Relaxed structures: amorphous SiO2/HfO2 with an oxide layer of 75% Ac and 25% Ti

Each slab has the added oxide between SiO2 below and HfO2 above. Learned potentials melted, quenched and relaxed it. DFT then relaxed only its middle, for up to 12 steps.

A slab (Ac6Hf24O109Si24Ti2), relaxed in r2SCAN:
165
Lattice="10.5 0 0 0 10.5 0 0 0 30" pbc="T T F"
O 3.967 4.629 5.321
O 3.258 1.998 5.556
O 1.226 3.705 5.612
O 4.621 7.228 5.654
Si 2.859 3.557 5.916
O 6.643 5.344 5.984
Si 5.016 5.669 6.068
O 6.356 9.007 6.318
O 9.648 1.973 6.384
O 9.304 4.615 6.364
O 8.404 7.239 6.422
O 3.869 9.921 6.373
O 8.76 9.915 6.545
Si 10.417 3.417 6.595
Si 4.815 8.59 6.588
Si 8.084 5.656 6.749
Si 3.644 0.997 6.803
Si 7.81 8.662 6.95
Si 8.967 0.831 7.333
O 5.014 1.647 7.392
O 2.965 3.715 7.527
O 4.716 5.544 7.646
O 2.458 1.23 7.945
O 7.546 1.38 7.891
O 0.539 3.223 8.113
O 4.599 8.04 8.117
O 2.336 6.853 8.301
O 8.011 5.58 8.377
Si 6.07 1.26 8.539
Si 2.073 2.758 8.48
Si 3.93 6.607 8.543
O 9.85 0.458 8.628
O 7.625 8.585 8.584
O 5.637 10.237 8.907
O 10.43 6.488 9.101
O 0.984 8.976 9.193
Si 1.229 7.39 9.389
Si 9.066 5.806 9.527
Si 6.514 9.118 9.664
O 6.059 2.128 9.929
Si 0.117 10.171 9.872
O 2.209 3.146 10.021
O 4.276 6.067 10.034
O 9.374 4.369 10.139
O 5.563 8.166 10.547
O 8.285 6.739 10.566
O 0.947 0.689 10.835
O 7.362 9.792 10.846
O 1.657 7.109 10.923
O 9.802 9.3 11.009
Si 5.028 6.832 11.239
Si 6.455 2.421 11.498
O 8.081 2.699 11.632
Si 1.774 3.405 11.553
Si 9.206 3.84 11.645
Si 8.463 9.259 11.881
O 0.202 3.358 12.024
O 2.354 4.829 12.026
O 6.254 6.186 12.069
Si 7.861 6.417 12.085
O 5.611 3.608 12.168
Si 2.311 6.429 12.23
Si 1.708 0.66 12.334
O 2.466 2.195 12.382
O 3.856 7.024 12.355
O 2.818 10.04 12.418
O 6.234 1.14 12.466
O 8.715 5.124 12.565
O 8.215 7.864 12.735
O 8.407 10.316 13.095
O 1.615 6.852 13.605
Si 7.021 0.511 13.728
O 0.842 0.782 13.699
Ti 5.404 4.091 14.009
Ac 3.792 8.979 14.321
O 6.033 9.95 14.437
O 3.749 4.777 14.627
O 6.667 5.065 14.67
O 7.699 1.345 14.932
O 5.096 2.557 14.945
Ac 2.658 2.347 15.078
Ti 0.902 7.206 15.327
Ac 9.725 10.153 15.332
O 9.662 7.379 15.429
O 1.42 8.917 15.52
O 3.584 0.346 15.944
O 4.723 7.252 15.92
Hf 3.728 5.634 16.433
Ac 7.308 6.695 16.413
Ac 5.9 0.935 16.616
O 1.949 6.623 16.72
O 7.999 9.277 16.801
O 2.381 3.874 16.976
O 5.29 4.865 17.454
O 10.351 10.386 17.712
O 8.436 5.081 17.761
Ac 2.062 9.159 18.048
Hf 8.871 9.391 18.617
O 4.136 10.454 18.737
O 6.991 0.098 18.844
O 0.166 2.565 18.836
O 10.36 7.956 18.831
O 3.817 2.533 18.873
Hf 1.957 3.692 18.907
O 4.079 7.806 18.895
O 7.144 7.883 18.916
O 7.151 2.894 18.996
Hf 5.311 3.918 19.209
Hf 9.128 4.003 19.161
O 0.537 5.081 19.388
Hf 5.539 9.234 19.446
O 3.356 5.014 19.526
O 1.87 0.184 20.174
O 9.057 0.219 20.261
Hf 3.71 1.196 20.416
O 5.71 5.477 20.383
Hf 0.07 6.78 20.4
Hf 0.236 1.324 20.464
Hf 7.227 1.405 20.46
O 8.821 5.438 20.536
Hf 3.835 6.669 20.471
Hf 7.305 6.718 20.557
O 1.967 7.504 20.82
O 5.478 0.126 20.905
O 1.987 2.671 20.874
O 5.431 2.653 20.942
O 8.955 2.673 20.945
O 5.503 7.927 21.033
O 8.924 7.971 21.003
O 0.212 1.492 22.602
O 3.716 1.493 22.607
O 7.213 1.495 22.605
O 0.214 6.742 22.603
O 3.716 6.743 22.605
O 7.209 6.743 22.607
O 0.216 4.018 22.798
O 3.717 4.02 22.798
O 7.211 4.021 22.8
O 0.214 9.27 22.798
O 3.717 9.269 22.799
O 7.212 9.271 22.797
Hf 1.966 2.904 23.086
Hf 5.464 2.903 23.09
Hf 8.963 2.904 23.087
Hf 1.964 8.155 23.084
Hf 5.465 8.153 23.088
Hf 8.963 8.155 23.087
Hf 0.215 0.242 24.187
Hf 3.717 0.239 24.19
Hf 7.215 0.24 24.189
Hf 0.216 5.49 24.186
Hf 3.716 5.489 24.189
Hf 7.213 5.489 24.191
O 1.961 1.535 24.559
O 5.468 1.533 24.565
O 8.966 1.534 24.562
O 1.967 4.342 24.613
O 5.463 4.339 24.62
O 8.964 4.34 24.613
O 1.962 6.784 24.556
O 5.464 6.782 24.563
O 8.966 6.781 24.557
O 1.967 9.594 24.611
O 5.465 9.591 24.616
O 8.963 9.592 24.613

A slab (Ac6Hf24O109Si24Ti2), relaxed in r2SCAN:
165
Lattice="10.5 0 0 0 10.5 0 0 0 30" pbc="T T F"
O 2.502 4.258 5.274
O 5.231 5.897 5.496
O 10.445 3.09 5.692
Si 3.899 4.96 5.923
O 7.493 2.953 6.117
O 7.966 6.501 6.152
Si 1.437 3.488 6.287
O 4.702 3.563 6.251
Si 9.06 3.06 6.632
Si 6.396 6.218 6.64
O 0.376 6.528 6.665
O 3.147 6.063 6.896
O 2.119 2.193 6.951
Si 6.14 3.351 7
Si 9.309 6.097 7.035
O 9.16 4.525 7.277
O 5.918 7.503 7.496
O 1.319 4.409 7.647
O 6.425 4.864 7.577
Si 1.668 5.991 7.586
O 9.197 1.808 7.666
O 5.834 2.175 8.07
O 5.696 10.062 8.234
O 3.481 0.656 8.316
Si 2.323 1.757 8.503
O 9.209 6.753 8.484
Si 5.029 0.92 8.734
Si 6.169 8.598 8.655
O 7.749 8.847 8.846
O 0.892 1.212 9.025
Si 9.854 1.72 9.148
O 1.892 6.64 9.066
O 2.849 2.923 9.501
O 9.842 3.184 9.833
O 9.04 0.528 9.904
Si 9.418 6.864 10.035
O 5.473 8.027 10.03
Si 8.586 9.488 10.134
O 5.166 1.322 10.302
O 9.798 8.418 10.283
O 6.62 3.75 10.537
O 7.992 6.308 10.535
O 0.093 5.963 10.712
Si 1.882 6.335 10.682
O 3.559 6.285 10.902
Si 2.83 3.241 11.083
Si 5.679 2.59 11.232
O 1.848 4.583 11.295
Si 7.211 5.103 11.275
Si 4.911 7.131 11.299
Ti 10.232 3.971 11.419
O 4.325 3.453 11.639
O 7.932 9.42 11.646
O 1.637 7.615 11.719
O 5.928 5.923 11.815
O 2.16 2.062 11.926
O 8.489 4.437 12.094
O 6.441 1.84 12.409
O 10.095 2.568 12.37
O 4.603 7.973 12.616
O 2.279 10.122 12.708
Si 1.381 8.763 12.853
O 10.316 9.186 12.938
Si 8.749 9.56 13.114
Si 2.289 1.167 13.307
Hf 8.262 2.563 13.345
O 8.367 0.527 13.623
Ac 5.425 10.071 13.63
Ac 3.133 5.675 13.876
O 3.72 1.488 14.006
O 6.914 3.888 14.024
O 7.995 8.511 14.128
O 1.918 8.012 14.184
O 1.116 4.444 14.299
O 1.117 1.427 14.354
O 9.248 2.849 14.988
O 4.626 4.342 15.177
Ti 0.705 3.01 15.282
Si 6.273 4.31 15.423
O 5.75 0.789 15.59
O 3.739 9.461 15.62
Si 2.592 8.322 15.708
Si 8.054 8.533 15.817
O 3.357 6.896 15.909
Hf 4.366 2.312 15.951
O 6.876 5.616 16.096
O 6.47 8.636 16.241
O 8.983 9.775 16.247
O 2.431 3.004 16.334
O 6.245 3.104 16.528
O 8.923 7.387 16.571
O 1.308 8.579 16.603
Ac 8.392 1.508 17.046
O 0.039 3.085 17.055
Hf 5.147 10.138 17.235
Ac 5.245 6.722 17.615
O 4.127 1.314 17.661
Ac 8.992 5.196 17.663
Hf 10.267 8.672 17.831
O 6.742 0.146 18.325
Hf 1.704 3.239 18.317
O 4.254 8.962 18.545
O 9.79 10.499 18.572
O 8.307 3.159 18.859
O 0.657 4.805 18.915
O 3.307 6.533 18.93
O 3.499 3.783 19.13
O 9.93 7.073 19.145
O 6.979 5.555 19.27
O 1.248 9.01 19.252
O 1.43 1.715 19.54
O 7.288 8.368 19.745
Hf 0.439 0.073 20.226
Hf 3.203 8.406 20.241
Hf 7.125 10.361 20.27
O 6.445 1.858 20.39
Hf 7.28 3.674 20.417
Ac 3.964 1.652 20.522
Hf 3.581 5.367 20.476
Hf 0.36 5.907 20.56
O 4.957 7.107 20.737
Hf 6.881 6.874 20.822
O 2.023 6.981 21.007
O 1.877 4.513 21.14
O 5.451 4.502 21.083
O 8.905 4.991 21.072
O 5.325 9.981 21.059
O 2.289 10.117 21.106
O 9.024 10.27 21.076
O 0.215 3.19 22.703
O 3.712 3.19 22.704
O 7.214 3.193 22.702
O 0.216 8.441 22.705
O 3.713 8.441 22.706
O 7.217 8.442 22.705
O 0.219 0.466 22.899
O 3.718 0.466 22.899
O 7.219 0.468 22.897
O 0.22 5.718 22.9
O 3.719 5.717 22.899
O 7.22 5.719 22.897
Hf 1.969 4.602 23.189
Hf 5.469 4.604 23.187
Hf 8.969 4.604 23.187
Hf 1.968 9.853 23.191
Hf 5.468 9.854 23.189
Hf 8.968 9.854 23.189
Hf 0.219 1.939 24.287
Hf 3.719 1.94 24.288
Hf 7.22 1.94 24.286
Hf 0.221 7.189 24.29
Hf 3.721 7.187 24.29
Hf 7.22 7.189 24.289
O 1.969 0.791 24.713
O 5.471 0.792 24.712
O 8.969 0.792 24.713
O 1.965 3.232 24.662
O 5.466 3.234 24.658
O 8.966 3.234 24.659
O 1.972 6.041 24.714
O 5.471 6.042 24.713
O 8.97 6.042 24.713
O 1.966 8.482 24.665
O 5.466 8.483 24.661
O 8.969 8.483 24.663

A slab (Ac6Hf24O109Si24Ti2), relaxed in r2SCAN:
165
Lattice="10.5 0 0 0 10.5 0 0 0 29" pbc="T T F"
O 4.016 4.548 5.11
O 1.372 5.433 5.229
O 9.2 5.596 5.182
O 5.059 8.904 5.191
O 6.581 5.103 5.316
O 3.246 7.139 5.29
O 7.426 7.683 5.356
O 7.062 10.428 5.428
O 5.934 2.507 5.474
O 8.515 2.015 5.577
O 2.529 9.743 5.568
Si 2.9 5.617 5.697
O 0.161 3.307 5.75
Si 5.436 4.038 5.782
Si 7.759 6.128 5.764
O 0.315 0.647 5.88
Si 0.003 4.905 5.903
Si 3.629 8.592 5.862
Si 6.535 8.962 5.857
Si 7.073 1.446 6.008
Si 9.963 1.967 6.28
Si 1.467 10.311 6.653
O 2.956 5.472 7.323
O 5.168 4.098 7.397
O 7.894 6.068 7.375
O 0.84 8.974 7.372
O 10.377 5.223 7.502
O 3.792 8.636 7.497
O 6.391 8.9 7.496
O 7.075 1.338 7.626
O 2.117 0.875 7.727
O 9.82 1.981 7.9
O 5.305 6.587 7.856
Si 4.356 5.309 8.121
O 4.625 1.343 8.206
Si 5.158 8.145 8.239
Si 9.157 5.873 8.355
O 9.604 7.402 8.73
Si 0.018 8.726 8.743
Si 3.23 1.178 8.825
Si 6.286 1.439 9.047
O 9.653 10.066 9.053
Si 9.407 1.188 9.306
O 3.881 4.972 9.622
O 8.647 5.142 9.702
O 7.916 1.536 9.84
O 4.994 8.334 9.837
O 1.21 8.48 9.816
O 2.85 2.411 9.851
O 5.795 2.8 9.866
O 3.28 10.412 9.905
O 5.94 0.163 10.039
Si 4.696 9.788 10.488
O 10.305 1.532 10.64
Si 3.229 3.843 10.566
O 1.808 4.138 11.246
Si 1.404 7.721 11.241
Si 8.408 5.09 11.294
O 0.462 6.391 11.276
Si 5.867 3.144 11.42
O 7.17 4.08 11.684
O 2.889 7.401 11.671
Ac 1.654 0.598 11.782
O 4.358 3.693 11.763
O 9.709 4.302 11.945
O 8.069 6.472 12.033
Si 0.72 5.018 12.095
O 4.462 9.913 12.096
O 0.754 8.857 12.222
O 6.118 1.928 12.493
Ac 8.734 1.965 12.848
Ti 4.814 0.818 13.365
O 3.168 1.427 13.631
O 1.177 5.082 13.592
O 0.115 0.467 13.727
Si 7.949 6.792 13.664
Ac 4.072 7.533 13.788
O 6.572 7.559 14.029
O 9.129 7.832 14.062
Hf 0.262 9.013 14.209
O 8.055 5.377 14.452
O 2.145 8.821 14.733
O 5.234 10.289 14.689
O 8.186 0.687 14.842
O 9.788 2.975 14.873
Ac 2.275 3.655 15.205
O 3.506 5.731 15.312
O 4.605 2.736 15.722
Ti 9.747 0.903 15.896
Hf 9.012 4.415 15.949
Ac 7.175 9.206 15.974
O 10.065 9.558 16.026
O 4.623 8.118 16.312
O 0.954 1.578 16.412
O 10.082 6.058 16.38
Ac 3.303 10.42 16.447
O 7.24 3.378 16.458
Si 5.609 3.426 16.74
Hf 3.944 6.488 17.104
O 5.326 4.964 17.235
O 8.731 0.69 17.537
Hf 0.332 7.463 17.602
O 9.502 3.281 17.723
O 2.149 3.904 17.729
O 5.647 10.22 17.654
O 2.057 6.462 17.765
O 1.696 9.076 17.828
O 8.974 8.305 18.233
O 5.681 2.765 18.251
Hf 0.903 2.446 18.376
Hf 7.733 2.473 18.463
O 2.575 1.138 18.57
O 7.122 6.074 19.19
O 4.107 6.182 19.173
O 10.478 6.305 19.229
Hf 2.156 5.095 19.42
Hf 9.076 10.146 19.387
O 0.143 0.883 19.476
Hf 5.516 4.726 19.46
Hf 1.907 10.077 19.547
Hf 5.753 10.042 19.56
O 7.369 0.857 19.657
Hf 8.682 6.925 19.818
O 7.306 3.631 20.008
O 0.724 3.693 19.957
O 7.332 8.807 20.044
O 3.845 9.365 19.963
O 3.741 3.86 20.057
O 0.164 8.929 20.09
O 2.047 5.06 21.654
O 5.549 5.061 21.653
O 9.047 5.06 21.652
O 2.046 10.312 21.666
O 5.549 10.311 21.663
O 9.045 10.311 21.668
O 2.047 2.531 21.853
O 5.544 2.532 21.854
O 9.045 2.533 21.854
O 2.047 7.786 21.858
O 5.545 7.784 21.857
O 9.047 7.785 21.858
Hf 0.297 3.646 22.135
Hf 3.796 3.645 22.137
Hf 7.295 3.647 22.135
Hf 3.797 8.898 22.148
Hf 7.296 8.899 22.149
Hf 0.297 8.899 22.15
Hf 2.046 1.062 23.248
Hf 5.546 1.06 23.247
Hf 9.045 1.064 23.249
Hf 2.046 6.307 23.24
Hf 5.545 6.307 23.24
Hf 9.046 6.306 23.24
O 0.296 5.011 23.61
O 3.797 5.011 23.61
O 7.299 5.012 23.61
O 0.297 10.266 23.625
O 3.8 10.264 23.622
O 7.294 10.265 23.624
O 0.296 2.208 23.665
O 3.794 2.206 23.668
O 7.294 2.208 23.666
O 0.296 7.452 23.669
O 3.795 7.452 23.67
O 7.294 7.452 23.668

A slab (Ac6Hf24O109Si24Ti2), relaxed in r2SCAN:
165
Lattice="10.5 0 0 0 10.5 0 0 0 30" pbc="T T F"
O 6.726 3.791 5.315
O 4.233 2.712 5.385
O 1.91 1.123 5.774
O 9.252 4.657 5.811
Si 5.255 3.833 6
O 4.84 5.424 5.979
O 0.233 6.815 6.128
O 0.331 9.541 6.15
Si 3.357 1.663 6.301
Si 7.985 3.82 6.343
O 4.16 0.255 6.529
O 8.543 8.26 6.603
O 8.288 2.269 6.661
Si 10.364 5.351 6.766
Si 10.164 8.204 6.763
Si 1.011 0.326 6.876
O 1.026 4.237 6.909
O 6.202 9.382 7.002
O 4.175 7.852 7.135
Si 4.406 6.244 7.344
Si 4.647 9.438 7.382
O 10.489 1.35 7.581
O 2.946 2.609 7.582
O 5.408 3.419 7.596
O 7.623 4.59 7.733
O 3.037 5.492 7.735
Si 7.622 9.087 7.656
Si 8.918 1.454 7.899
Si 2.288 4.052 7.91
O 8.337 10.475 7.993
O 1.908 10.267 8.1
O 9.9 5.67 8.298
O 10.433 8.205 8.377
Si 6.268 4.406 8.586
O 5.475 5.844 8.553
O 4.267 9.809 8.923
O 7.386 8.302 9.041
O 8.599 2.178 9.297
Si 10.288 6.881 9.304
Si 1.082 9.667 9.366
O 1.882 3.937 9.465
O 1.272 6.543 9.804
O 6.524 3.645 9.985
O 0.026 0.023 10.076
O 2.143 8.877 10.208
Si 3.711 9.335 10.394
O 9.318 7.258 10.488
Si 7.501 2.452 10.559
Si 1.471 5.12 10.578
Si 7.924 8.066 10.561
O 4.421 7.969 10.817
O 6.694 1.06 10.891
O 0.096 4.628 11.159
Ac 0.221 2.243 11.27
O 6.869 7.15 11.325
O 8.249 9.454 11.343
O 3.619 0.018 11.505
O 2.704 5.211 11.606
O 8.413 2.765 11.815
Si 5.521 7.775 12.01
Si 7.076 10.411 12.012
O 5.902 9.353 12.3
O 1.641 3.297 13.077
Si 2.596 4.626 13.132
Si 3.434 0.316 13.15
O 5.017 6.931 13.214
O 7.525 0.449 13.448
O 1.868 0.697 13.376
O 9.937 1.362 13.436
O 4.476 1.553 13.542
O 4.111 4.205 13.552
O 6.605 3.102 13.793
Ti 8.246 2.224 14.099
Si 5.031 3.009 14.134
O 2.02 5.787 14.103
O 3.882 9.611 14.115
Ac 10.234 9.515 14.314
Ti 0.848 2.199 14.54
O 9.081 7.379 14.817
O 9.73 3.316 14.866
Ac 3.834 7.235 15.159
Ac 5.673 0.102 15.725
O 7.911 1.51 15.722
O 4.883 2.982 15.739
O 1.741 3.367 15.665
Ac 0.156 5.451 15.729
O 6.561 8.174 15.744
O 1.442 8.646 15.744
O 0.603 0.818 15.844
Si 8.062 7.691 16.068
O 3.341 1.085 16.524
O 8.835 9.013 16.805
O 3.869 8.995 16.868
Hf 2.039 10.151 16.93
Hf 3.229 3.059 16.979
O 3.106 5.313 17.03
O 8.321 6.403 17.066
Ac 9.378 1.845 17.698
O 9.917 4.198 17.863
O 1.694 2.616 18.304
O 0.416 10.35 18.322
O 5.771 10.335 18.345
O 5.357 7.034 18.525
O 0.137 7.053 18.493
O 4.584 3.702 18.605
Hf 9.5 8.881 18.713
Hf 3.848 5.641 18.815
Hf 9.067 5.649 18.849
Hf 4.361 8.918 18.767
O 2.805 10.124 19.01
O 7.301 2.201 19.215
O 2.941 7.476 19.385
O 8.451 10.336 19.497
O 8.238 7.55 19.634
O 7.396 5.056 19.766
Hf 6.631 0.376 20.024
Hf 6.018 3.483 20.018
O 2.311 5.116 20.015
Hf 1.394 3.29 20.147
Hf 1.34 0.294 20.209
Hf 1.216 6.897 20.185
Hf 6.469 6.922 20.206
O 10.419 1.834 20.471
O 10.305 5.348 20.569
O 5.065 5.38 20.646
O 0.299 8.819 20.552
O 5.512 8.831 20.569
O 2.501 1.822 20.725
O 5.268 1.763 20.711
O 1.135 0.054 22.276
O 6.385 0.059 22.274
O 1.139 3.563 22.279
O 6.389 3.566 22.278
O 1.137 7.053 22.28
O 6.388 7.056 22.28
O 3.857 0.052 22.472
O 9.108 0.057 22.466
O 3.861 3.556 22.478
O 9.11 3.557 22.472
O 3.859 7.054 22.479
O 9.109 7.056 22.476
Hf 4.971 1.804 22.76
Hf 10.223 1.807 22.758
Hf 4.976 5.306 22.766
Hf 10.226 5.307 22.762
Hf 4.971 8.804 22.762
Hf 10.222 8.806 22.759
Hf 2.384 0.05 23.863
Hf 7.636 0.056 23.858
Hf 2.387 3.553 23.866
Hf 7.637 3.555 23.862
Hf 2.385 7.051 23.867
Hf 7.637 7.056 23.865
O 1.089 1.807 24.232
O 6.34 1.81 24.231
O 1.092 5.306 24.24
O 6.343 5.309 24.241
O 1.088 8.803 24.235
O 6.341 8.81 24.233
O 3.529 1.798 24.285
O 8.781 1.804 24.283
O 3.535 5.302 24.292
O 8.785 5.304 24.286
O 3.53 8.803 24.29
O 8.781 8.809 24.284

A slab (Ac6Hf24O109Si24Ti2), relaxed in r2SCAN:
165
Lattice="10.5 0 0 0 10.5 0 0 0 30" pbc="T T F"
O 2.177 1.953 5.105
O 4.917 3.121 5.367
O 10.025 1.533 5.523
O 7.594 2.522 5.619
O 1.139 9.95 5.625
O 7.888 10.375 5.752
Si 1.027 1.058 5.883
Si 3.613 2.255 5.878
O 4.228 0.771 6.052
O 7.317 7.693 6.149
Si 8.544 1.323 6.168
Si 6.32 3.353 6.204
O 6.665 4.953 6.211
O 0.892 7.412 6.364
O 9.104 5.886 6.485
O 3.289 8.769 6.503
O 0.946 4.78 6.706
Si 1.653 8.799 6.672
Si 7.544 6.204 6.792
Si 7.343 9.203 6.752
Si 0.102 6.146 7.013
Si 4.272 9.977 7.022
O 5.803 9.532 7.144
O 3.107 3.1 7.178
O 1.308 1.248 7.489
O 6.145 2.661 7.683
Si 2.081 4.221 7.713
O 8.712 1.345 7.812
O 8.376 9.32 8.032
O 3.034 5.487 8.069
O 1.35 9.315 8.214
O 3.615 0.023 8.407
O 7.179 6.339 8.371
Si 2.012 0.276 8.6
O 10.498 6.438 8.593
Si 8.544 0.18 8.936
O 5.146 4.452 9.014
O 1.594 3.741 9.212
Si 5.894 3.06 9.26
Si 4.025 5.528 9.289
O 4.729 6.986 9.346
Si 6.341 6.988 9.588
O 9.837 0.148 9.869
O 7.29 0.408 9.903
O 1.751 0.892 10.059
O 7.235 3.519 10.085
O 6.635 8.44 10.14
O 4.993 2.097 10.224
Si 10.222 6.311 10.162
O 8.876 5.514 10.516
Si 1.879 4.3 10.744
O 3.332 5.133 10.702
O 10.322 7.823 10.67
O 6.431 5.989 10.889
Si 0.436 0.577 10.972
Si 7.558 4.794 11.038
O 0.832 5.497 10.97
Si 6.902 9.788 11.038
O 2.584 7.898 11.159
Si 1.104 8.184 11.632
O 5.477 10.347 11.583
Si 5.031 1.416 11.736
O 0.88 9.79 11.862
O 1.803 3.326 11.973
O 10.359 1.529 12.122
O 7.897 9.472 12.204
Ac 4.363 7.122 12.379
O 6.09 2.325 12.582
O 7.492 4.46 12.622
O 3.723 1.298 12.661
O 0.709 7.557 13.047
O 4.875 4.721 13.28
Si 6.148 3.739 13.369
Hf 0.755 2.684 13.637
Ac 9.644 9.725 13.818
Si 3.633 1.037 14.305
O 2.99 6.554 14.334
O 0.532 4.425 14.478
O 9.017 6.609 14.57
O 2.269 1.917 14.681
Hf 0.561 6.482 14.743
O 6.045 6.598 14.721
O 3.421 9.994 14.682
O 6.714 3.791 14.915
O 9.991 1.637 14.955
Ti 7.565 5.608 15.02
O 4.899 1.688 15.082
Ti 4.329 5.704 15.239
O 0.441 8.473 15.501
O 8.231 10.092 15.728
O 4.002 4.106 16.024
O 1.3 6.251 16.588
Ac 2.523 8.721 16.561
Hf 9.03 1.097 16.706
Hf 5.493 2.762 16.696
O 7.733 5.706 16.746
O 4.208 6.762 16.724
Ac 1.905 3.072 17.121
Ac 7.715 8.232 17.199
O 7.468 2.247 17.286
O 0.403 1.166 17.655
O 4.188 1.717 17.789
O 5.603 4.348 18.127
O 10.39 4.289 18.173
O 8.705 10.296 18.313
Hf 0.88 5.95 18.505
O 9.601 7.205 18.508
Hf 4.336 5.847 18.563
O 2.61 4.809 18.662
O 5.933 7.316 18.668
Ac 8.016 4.36 18.85
O 2.522 7.42 18.761
O 2.45 10.103 19.055
O 5.834 10.066 19.134
Hf 0.703 0.75 19.62
Hf 4.17 0.738 19.597
Hf 7.54 0.589 19.768
O 9.338 1.91 19.932
O 2.3 2.03 19.861
O 6.034 2.028 19.954
Hf 9.373 7.854 20.387
Hf 5.809 8.184 20.418
Hf 2.296 8.352 20.446
O 0.414 9.294 20.388
O 4.376 6.426 20.549
O 7.74 9.087 20.517
O 7.885 6.323 20.563
O 0.688 6.562 20.561
O 4.1 9.188 20.759
O 0.685 3.815 21.447
O 7.723 3.767 21.411
O 4.201 3.796 21.458
O 7.698 1.196 21.731
O 0.673 1.27 21.706
O 4.168 1.273 21.655
Hf 2.444 2.82 21.856
Hf 5.925 2.796 21.89
Hf 9.488 2.754 21.908
O 2.448 7.232 22.303
O 5.95 7.232 22.298
O 9.462 7.228 22.302
Hf 0.72 5.695 22.502
Hf 4.22 5.698 22.5
Hf 7.725 5.696 22.5
O 2.469 4.709 22.999
O 5.97 4.712 22.997
O 9.469 4.705 23.007
O 2.453 9.803 22.98
O 5.958 9.804 22.968
O 9.453 9.799 22.983
Hf 0.699 0.401 23.527
Hf 4.2 0.404 23.517
Hf 7.701 0.403 23.529
O 2.459 1.739 23.682
O 5.957 1.739 23.684
O 9.46 1.735 23.7
Hf 2.456 8.135 24.109
Hf 5.957 8.14 24.104
Hf 9.459 8.131 24.11
O 0.71 6.88 24.247
O 4.209 6.884 24.241
O 7.71 6.886 24.238
O 0.705 9.321 24.829
O 4.212 9.326 24.82
O 7.699 9.324 24.829
